Relaxed structures: amorphous Sb23Ge9Se68

A learned potential made each cell by melting and quenching, and DFT then relaxed it at 0 K.

A cell of the glass, with its volume free (Ge9Sb22Se66), relaxed in r2SCAN+rVV10:
97
Lattice="14.3276 0 0 0 14.3276 0 0 0 14.3276" pbc="T T T"
Sb 6.82 9.473 0.296
Se 12.115 7.474 0.692
Se 9.293 10.291 0.724
Se 5.401 2.698 0.879
Sb 5.369 0.06 0.991
Sb 7.939 2.406 1.107
Ge 2.025 6.802 1.084
Se 4.222 7.859 1.195
Se 8.395 6.589 1.343
Se 13.829 0.936 1.501
Se 2.497 4.564 1.608
Se 5.562 11.354 1.586
Ge 10.019 8.187 1.7
Sb 3.046 10.548 1.675
Se 2.388 13.269 1.849
Sb 11.377 1.51 2.145
Se 11.097 13.294 2.569
Se 0.675 7.628 2.78
Sb 8.487 13.145 2.773
Se 8.266 1.304 3.539
Sb 0.917 4.728 3.656
Sb 12.571 10.133 3.711
Se 5.996 4.678 3.805
Sb 4.656 7.673 3.935
Se 10.665 8.377 3.972
Se 2.315 2.376 4.214
Se 12.587 2.587 4.189
Se 6.926 9.039 4.151
Se 3.415 9.916 4.724
Se 9.756 4.162 4.944
Se 6.103 12.972 5.034
Ge 5.603 10.66 5.263
Se 8.402 12.406 5.372
Sb 4.027 3.775 5.495
Se 2.433 5.825 5.514
Se 11.57 11.817 5.492
Ge 7.532 4.613 5.6
Se 14.082 9.262 5.64
Sb 11.657 0.965 6.013
Se 12.799 6.017 6.077
Se 2.716 12.683 6.39
Se 13.908 14.135 6.602
Se 7.701 6.595 6.857
Se 6.613 2.888 7.143
Ge 12.515 10.317 7.082
Sb 0.952 1.899 7.259
Sb 10.793 4.833 7.265
Se 5.434 6.726 7.442
Se 3.209 0.421 7.452
Se 10.591 8.894 7.547
Se 5.786 10.378 7.649
Se 8.81 2.326 7.918
Se 12.094 2.646 7.976
Se 14.231 5.986 7.972
Ge 3.498 11.072 7.999
Se 2.409 8.963 8.111
Sb 8.616 11.575 8.522
Se 10.552 13.401 8.652
Se 3.378 3.678 8.757
Se 13.935 11.204 8.761
Sb 5.693 4.803 9.272
Se 6.878 13.344 9.39
Se 12.823 6.071 9.848
Se 0.477 2.046 9.933
Ge 10.42 8.612 9.903
Sb 8.477 0.888 10.122
Sb 12.768 13.163 10.065
Se 3.229 11.875 10.208
Se 3.54 6.24 10.276
Se 9.176 6.603 10.262
Sb 2.986 1.805 10.646
Sb 2.016 9.616 10.599
Se 12.651 8.294 10.743
Se 9.235 10.418 10.882
Se 6.312 2.182 11.008
Se 6.282 9.009 10.955
Se 4.11 8.074 11.708
Sb 1.179 4.829 11.832
Se 12.876 11.244 11.857
Sb 11.985 3.326 12.042
Se 7.934 3.478 12.274
Se 6.048 10.784 12.474
Se 0.863 14.199 12.458
Se 11.422 0.829 12.633
Se 3.122 3.344 12.712
Sb 8.312 7.312 12.709
Se 6.565 5.346 12.77
Se 4.429 13.838 12.965
Se 11.17 6.519 13.112
Se 1.289 7.144 13.164
Se 13.923 3.751 13.623
Se 1.985 10.696 13.558
Ge 2.378 13.006 13.846
Ge 13.262 14.196 13.833
Se 10.352 4.382 13.875
Se 12.211 12.048 13.984
Se 7.87 0.044 14.28

A cell of the glass, with its volume free (Ge9Sb24Se70), relaxed in r2SCAN+rVV10:
103
Lattice="14.6326 0 0 0 14.6326 0 0 0 14.6326" pbc="T T T"
Se 11.522 4.989 0.23
Ge 14.165 8.6 0.4
Sb 4.514 12.977 0.528
Se 9.475 0.733 0.623
Se 1.187 6.954 0.801
Se 8.522 7.214 0.875
Se 6.673 9.968 1.013
Se 0.109 10.734 1.263
Se 0.153 14.251 1.447
Se 0.275 3.529 1.462
Se 12.112 8.192 1.476
Se 3.845 0.601 1.849
Se 7.416 11.99 1.862
Sb 7.207 5.241 2.1
Se 2.286 4.019 2.587
Se 4.203 7.804 2.596
Ge 14.309 1.581 2.71
Sb 12.503 10.735 2.702
Sb 10.568 14.513 2.817
Sb 6.556 0.9 2.935
Se 9.41 4.164 3.094
Sb 1.677 7.811 3.19
Se 12.01 1.991 3.277
Se 3.362 11.39 3.317
Sb 10.087 7.121 3.94
Se 13.221 13.181 3.997
Se 5.818 3.17 4.052
Sb 3.181 13.904 4.101
Se 1.547 5.428 4.303
Se 9.421 9.743 4.278
Se 8.814 0.682 4.648
Se 5.072 8.258 4.743
Sb 5.515 10.857 4.712
Se 0.839 1.736 4.78
Se 13.346 9.604 4.946
Se 5.686 14.107 4.899
Sb 8.217 3.384 5.242
Se 12.153 6.504 5.341
Ge 13.813 11.749 5.714
Se 8.416 6.454 5.897
Sb 13.501 1.032 6.348
Se 1.121 7.756 6.339
Se 1.458 12.007 6.403
Ge 9.114 9.94 6.599
Se 10.755 3.36 6.873
Se 13.082 3.591 6.903
Se 8.628 12.258 7.044
Se 4.823 5.951 7.142
Se 4.553 11.732 7.07
Se 4.551 2.009 7.433
Se 7.053 9.035 7.447
Sb 10.615 6.472 7.455
Ge 2.666 6.736 7.792
Se 12.812 12.415 7.781
Se 10.87 9.15 7.926
Ge 6.652 11.312 8.021
Se 0.692 0.738 8.251
Ge 0.424 13.031 8.321
Sb 0.444 9.268 8.392
Se 8.416 1.02 8.458
Se 1.761 4.642 8.454
Se 7.9 4.862 8.823
Sb 4.283 4.123 8.922
Se 4.29 0.538 9.312
Se 13.515 7.391 9.37
Se 2.734 8.515 9.399
Sb 9.882 3.021 9.488
Se 11.835 1.262 9.85
Sb 13.528 3.19 10.059
Se 1.529 12.005 10.146
Se 6.546 11.958 10.302
Se 11.587 4.848 10.411
Sb 9.169 11.572 10.563
Se 5.754 7.64 10.717
Sb 7.425 0.595 10.779
Se 2.988 1.659 10.898
Se 12.374 11.146 10.874
Sb 6.895 5.238 11.232
Sb 12.194 8.564 11.32
Se 2.342 5.902 11.728
Se 8.68 2.646 11.817
Se 9.646 13.843 11.76
Se 9.13 6.382 11.933
Sb 14.521 11.834 12.245
Se 13.879 14.355 12.299
Ge 4.117 7.334 12.378
Se 4.59 2.469 12.495
Se 14.089 3.358 12.686
Se 14.366 8.268 12.681
Se 8.533 10.347 12.826
Se 3.282 9.427 13.292
Se 2.677 13.142 13.32
Se 5.388 10.386 13.543
Se 6.311 14.13 13.598
Sb 3.068 4.364 13.69
Sb 1.176 0.599 13.845
Se 12.171 2.899 13.969
Ge 9.287 5.474 14.094
Se 10.5 9.85 14.144
Se 5.019 6.028 14.157
Sb 8.655 13.084 14.269
Se 11.32 11.996 14.492
Se 7.685 3.764 14.609

A cell of the glass, with its volume free (Ge9Sb22Se66), relaxed in r2SCAN+rVV10:
97
Lattice="14.3906 0 0 0 14.3906 0 0 0 14.3906" pbc="T T T"
Se 2.655 10.27 0.008
Se 1.288 3.345 0.112
Se 12.019 1.803 0.514
Se 0.793 7.229 0.471
Se 12.006 9.251 0.491
Sb 13.22 4.116 0.682
Se 0.914 14.247 0.705
Ge 3.715 12.162 0.939
Se 6.129 11.939 0.984
Se 12.902 11.311 1.129
Se 9.776 4.731 1.399
Se 4.182 5.486 1.366
Sb 9.69 8.95 1.75
Se 8.079 1.596 1.759
Se 11.066 6.665 1.774
Sb 2.388 8.631 2.001
Se 6.012 9.844 1.991
Se 3.818 1.842 2.51
Sb 12.515 1.168 3.032
Se 7.192 6.907 3.008
Se 0.079 9.395 3
Sb 1.799 0.397 3.135
Se 6.906 3.099 3.153
Sb 2.787 4.148 3.157
Se 3.217 12.557 3.24
Se 10.089 12.711 3.166
Ge 8.482 4.918 3.383
Se 13.84 3.249 3.496
Ge 8.93 0.32 3.633
Se 6.144 10.141 4.374
Se 10.483 1.804 4.64
Sb 0.502 11.326 4.639
Se 7.075 13.993 4.922
Ge 7.53 8.237 4.958
Se 4.54 4.399 5.145
Sb 11.373 7.205 5.124
Se 9.712 5.195 5.373
Sb 11.684 13.029 5.353
Se 9.633 9.156 5.464
Se 2.189 9.538 5.553
Se 0.692 6.025 5.681
Se 12.593 10.582 5.676
Sb 4.282 6.908 5.855
Se 4.005 0.952 6.267
Sb 6.506 1.72 6.29
Se 3.899 10.559 6.738
Se 6.655 7.198 6.882
Se 0.672 1.599 7.005
Sb 13.283 4.525 7.062
Se 9.73 12.913 7.054
Se 11.76 6.614 7.605
Ge 1.221 6.716 7.885
Sb 2.882 2.608 8.029
Se 13.428 13.115 8.118
Se 3.55 6.684 8.315
Se 0.216 8.788 8.38
Se 7.211 10.925 8.549
Se 6.93 0.685 8.687
Sb 8.624 3.887 8.676
Sb 4.74 13.637 8.713
Ge 11.226 12.439 8.833
Ge 13.713 0.982 8.887
Se 6.078 4.37 8.947
Se 11.799 2.398 8.972
Se 3.196 10.656 9.046
Se 0.325 4.937 9.207
Se 11.24 10.087 9.184
Se 9.54 5.99 9.915
Se 3.159 0.871 9.964
Ge 5.389 10.55 10.01
Sb 8.392 9.019 10.233
Sb 8.061 13.172 10.841
Se 10.791 13.595 10.816
Se 8.773 2.615 10.938
Sb 0.797 8.706 10.913
Se 0.098 1.174 11.099
Se 5.947 8.611 11.216
Se 5.189 12.595 11.247
Sb 6.022 3.475 11.393
Se 0.072 11.146 11.383
Se 3.358 3.67 11.452
Se 12.879 7.756 11.623
Sb 12.051 2.084 11.651
Sb 12.046 10.222 11.733
Se 3.005 5.912 12.061
Se 12.562 4.5 12.395
Sb 9.315 5.057 12.353
Se 8.379 11.06 12.407
Se 9.741 7.826 12.559
Se 5.765 1.245 12.81
Se 6.691 5.388 12.882
Se 7.86 0.357 13.042
Se 11.716 12.718 13.955
Se 2.946 13.975 13.977
Se 8.112 8.262 14.184
Ge 2.3 5.477 14.301
Se 9.51 12.133 14.319

A cell of the glass, with its volume free (Ge9Sb24Se70), relaxed in r2SCAN+rVV10:
103
Lattice="14.6866 0 0 0 14.6866 0 0 0 14.6866" pbc="T T T"
Se 5.05 5.279 0.211
Se 4.42 10.175 0.51
Se 11.413 10.74 0.533
Se 7.157 2.045 0.649
Se 13.27 6.225 0.601
Se 3.281 1.903 0.704
Se 1.404 11.75 0.697
Se 7.028 8.446 1.077
Se 8.426 5.027 1.194
Ge 5.171 3.127 1.329
Se 9.096 7.265 1.293
Sb 14.142 13.361 1.317
Ge 3.18 8.368 1.463
Sb 9.577 12.768 1.599
Sb 11.321 3.77 1.906
Se 7.041 13.177 1.998
Se 12.871 10.635 2.239
Se 2.029 4.952 2.4
Ge 14.396 5.081 2.401
Sb 3.085 13.777 2.383
Se 9.886 1.659 2.611
Se 1.24 8.802 2.786
Se 13.598 2.937 2.903
Se 4.579 7.311 3.071
Se 11.069 14.381 3.112
Sb 6.802 10.935 3.345
Se 9.437 10.706 3.389
Se 0.752 14.356 3.352
Se 3.62 11.371 3.5
Se 5.072 3.612 3.671
Se 13.73 6.743 3.989
Sb 2.245 6.851 4.222
Sb 6.859 1.942 4.523
Se 4.102 0.128 4.754
Se 8.823 3.73 4.755
Se 10.85 8.655 4.901
Se 12.169 5.363 5.187
Ge 4.448 12.556 5.34
Se 7.602 5.585 5.598
Se 12.206 12.201 5.555
Se 6.685 11.931 5.779
Se 13.071 1.027 6.088
Se 9.358 0.183 6.197
Sb 10.166 10.667 6.4
Sb 2.576 9.524 6.49
Se 1.762 2.294 6.574
Se 11.717 7.178 6.64
Sb 0.74 14.576 6.567
Se 3.785 5.167 6.664
Se 0.026 9.493 6.665
Se 7.792 8.626 6.809
Ge 11.513 14.095 6.798
Se 6.244 2.252 7.068
Ge 6.026 4.615 7.249
Se 3.075 11.983 7.181
Sb 14.312 3.481 7.511
Se 0.395 6.021 7.696
Sb 8.814 6.539 8.045
Sb 13.725 11.344 8.266
Se 10.379 3.275 8.48
Ge 2.589 6.248 8.484
Se 11.592 9.682 8.469
Sb 9.169 0.937 8.684
Se 3.125 8.529 8.865
Sb 6.641 9.601 8.999
Se 0.67 13.933 9.178
Se 11.279 14.024 9.159
Se 6.609 5.578 9.291
Se 7.75 11.894 9.313
Sb 3.411 14.352 9.499
Se 14.637 2.456 9.906
Se 8.637 8.372 10.311
Se 3.758 11.932 10.48
Se 6.063 0.208 10.615
Se 2.755 5.336 10.672
Se 14.629 10.864 10.69
Sb 10.168 10.507 10.995
Sb 10.865 3.273 11.069
Ge 0.602 4.369 11.075
Se 13.864 8.681 11.133
Se 13.228 5.613 11.428
Sb 6.108 12.484 11.497
Se 2.557 0.998 11.603
Se 8.63 1.964 11.756
Se 5.402 8.731 11.771
Se 9.742 5.481 11.934
Se 11.834 8.865 12.335
Se 5.706 4.603 12.779
Sb 3.226 9.481 12.985
Sb 4.746 1.132 13.102
Sb 1.829 13.174 13.092
Sb 7.582 8.148 13.172
Se 12.278 11.969 13.236
Se 0.949 3.735 13.346
Se 8.689 10.476 13.255
Sb 8.165 3.934 13.409
Ge 13.444 4.588 13.598
Se 11.723 14.246 13.732
Se 4.402 13.362 13.934
Se 9.418 14.179 14.013
Se 11.839 2.889 14.147
Se 0.369 0.336 14.153
Se 2.385 7.335 14.166

A cell of the glass, with its volume free (Ge9Sb22Se66), relaxed in r2SCAN+rVV10:
97
Lattice="14.3498 0 0 0 14.3498 0 0 0 14.3498" pbc="T T T"
Se 1.188 4.686 0.032
Se 13.575 7.622 0.016
Se 8.137 8.99 0.039
Se 8.276 5.122 0.103
Se 6.352 10.559 0.272
Se 10.378 1.675 0.392
Ge 2.276 11.218 0.421
Se 2.294 8.833 0.549
Ge 8.348 2.921 0.895
Ge 1.819 2.668 1.16
Se 0.129 11.864 1.179
Sb 4.586 8.009 1.62
Se 3.91 12.357 1.728
Se 11.921 4.91 1.843
Se 4.078 2.384 1.874
Se 10.976 8.891 2.133
Sb 0.167 5.538 2.27
Ge 8.594 9.032 2.384
Se 3.531 5.993 2.966
Se 0.515 3.015 3.113
Sb 9.455 0.397 3.172
Se 7.971 2.782 3.218
Se 7.452 7.122 3.185
Se 11.093 12.275 3.31
Se 7.6 10.989 3.386
Se 1.44 14.305 3.793
Ge 3.405 1.322 3.911
Se 12.274 7.969 3.995
Se 11.598 1.645 4.085
Se 14.222 9.241 4.168
Se 2.29 12.199 4.494
Se 5.405 0.256 4.633
Se 12.908 12.853 4.677
Sb 10.448 4.163 4.785
Se 4.341 9.212 4.879
Ge 3.771 6.928 5.135
Sb 6.793 8.346 5.452
Sb 9.121 11.513 5.475
Se 8.648 14.078 5.609
Se 3.122 2.869 5.706
Se 12.944 4.657 5.745
Se 9.505 6.605 5.988
Se 5.698 6.103 6.285
Sb 11.664 0.167 6.351
Se 1.883 6.335 6.441
Sb 13.591 10.551 6.403
Ge 4.791 1.448 6.598
Se 1.505 11.839 6.677
Se 9.522 2.961 6.931
Se 6.794 11.393 6.935
Se 14.072 1.231 7.127
Sb 11.803 7.274 7.056
Se 10.902 9.604 7.966
Se 6.166 2.723 8.057
Sb 12.514 3.583 8.104
Se 2.189 7.917 8.189
Se 4.147 14.13 8.179
Sb 8.736 5.09 8.321
Se 0.057 8.825 8.434
Se 12.64 12.408 8.751
Se 8.816 8.856 8.899
Se 0.273 4.822 9.102
Se 7.692 10.886 9.052
Ge 13.708 0.081 9.227
Se 11.105 5.826 9.216
Ge 5.524 1.071 9.643
Sb 2.256 2.049 9.621
Sb 5.658 7.619 9.78
Se 10.262 0.347 9.879
Se 4.195 5.564 10.398
Se 7.151 13.962 10.421
Se 1.311 14.122 10.438
Se 12.239 1.496 10.562
Se 8.477 3.395 10.613
Sb 10.739 12.241 10.886
Se 0.572 3.47 11.025
Se 7.707 6.938 11.295
Se 4.322 9.211 11.337
Se 4.189 1.933 11.406
Sb 13.727 7.806 11.685
Se 11.214 8.426 11.74
Se 0.227 10.231 11.879
Sb 8.609 0.996 12.232
Sb 6.808 4.669 12.22
Sb 3.085 7.149 12.281
Se 11.803 4.734 12.415
Se 2.849 12.126 12.662
Se 12.338 13.139 12.682
Se 6.7 11.978 12.767
Se 8.94 12.721 13.187
Sb 12.875 10.759 13.778
Sb 11.098 6.809 13.903
Se 4.809 6.257 14.025
Se 1.342 0.833 14.122
Se 6.742 1.61 14.08
Sb 3.78 14.139 14.077
Sb 12.542 3.197 14.334

A cell of the glass, with its volume free (Ge9Sb24Se70), relaxed in r2SCAN+rVV10:
103
Lattice="14.6112 0 0 0 14.6112 0 0 0 14.6112" pbc="T T T"
Se 9.703 9.581 0.111
Se 7.653 10.739 0.146
Sb 2.533 10.827 0.222
Sb 6.072 6.79 0.363
Sb 0.674 4.991 0.727
Se 10.097 13.424 0.729
Se 12.46 7.899 0.765
Se 6.65 0.084 0.867
Se 12.818 4.184 0.897
Ge 11.105 11.28 1.05
Ge 0.817 0.177 1.488
Se 3.836 5.88 1.461
Se 1.298 8.85 1.575
Se 9.413 3.219 2.05
Ge 7.211 4.095 2.131
Sb 4.516 0.947 2.208
Se 1.591 2.312 2.288
Se 4.154 11.037 2.274
Se 13.197 14.434 2.303
Se 5.548 9.11 2.525
Se 7.366 6.391 2.632
Se 2.081 13.19 2.631
Se 10.428 7.217 3.229
Sb 12.969 7.886 3.339
Sb 14 12.1 3.313
Se 14.072 5.584 3.363
Se 11.409 11.025 3.361
Se 8.568 14.183 3.384
Se 5.645 2.975 3.497
Sb 3.635 7.542 3.464
Sb 10.813 4.712 3.825
Sb 8.446 10.752 4.451
Se 6.485 14.342 4.572
Sb 0.583 2.185 4.727
Se 10.35 14.222 4.904
Se 5.067 6.062 5.081
Se 1.891 4.424 5.226
Se 6.165 12.116 5.41
Se 13.814 13.459 5.508
Se 10.861 1.841 5.589
Se 8.9 4.983 5.625
Se 7.658 8.697 5.748
Se 2.565 0.944 5.88
Sb 8.366 2.458 5.926
Se 9.992 11.322 6.484
Se 0.285 9.285 6.704
Se 4.232 9.559 6.749
Ge 2.85 3.071 6.921
Se 11.783 7.196 6.862
Ge 4.732 7.264 7.067
Se 5.154 3.603 7.207
Sb 7.55 13.028 7.569
Se 2.486 12.31 7.739
Sb 14.564 5.257 7.841
Sb 14.389 12.282 7.787
Sb 9.003 9.367 7.948
Se 5.242 14.333 8.105
Ge 13.167 8.562 8.285
Se 0.092 0.263 8.413
Se 6.69 6.811 8.413
Se 12.47 3.753 8.451
Sb 10.581 5.557 8.549
Se 2.922 6.67 8.456
Sb 2.269 9.273 8.472
Se 8.3 2.229 8.567
Se 11.279 14.122 8.571
Ge 5.937 1.901 8.654
Se 1.547 3.422 8.917
Se 7.211 10.978 9.07
Se 12.023 10.293 9.216
Se 14.393 7.113 9.784
Sb 2.47 13.73 9.95
Sb 12.831 0.771 10.186
Sb 9.313 13.941 10.262
Sb 5.548 8.061 10.385
Se 11.161 6.883 10.743
Se 4.985 2.496 10.758
Se 4.317 12.011 10.899
Se 7.887 4.707 11.116
Se 0.778 12.041 11.1
Se 13.192 12.905 11.345
Se 7.78 8.672 11.554
Se 10.009 11.812 11.711
Ge 9.032 6.664 11.758
Se 10.216 1.007 11.919
Se 6.664 1.289 11.913
Se 4.649 6.142 11.987
Se 13.376 4.901 12.065
Se 2.858 7.58 12.53
Se 0.977 4.382 12.738
Se 4.685 12.545 13.154
Se 12.264 3.263 13.347
Sb 8.86 3.789 13.412
Sb 8.398 12.863 13.433
Ge 5.281 0.267 13.567
Se 4.236 9.241 13.571
Se 0.79 14.581 13.765
Sb 12.874 13.881 13.873
Se 9.494 6.241 14.046
Se 3.605 1.69 14.415
Se 6.361 4.084 14.487
Se 0.062 7.703 14.514
Se 13.229 11.374 14.592
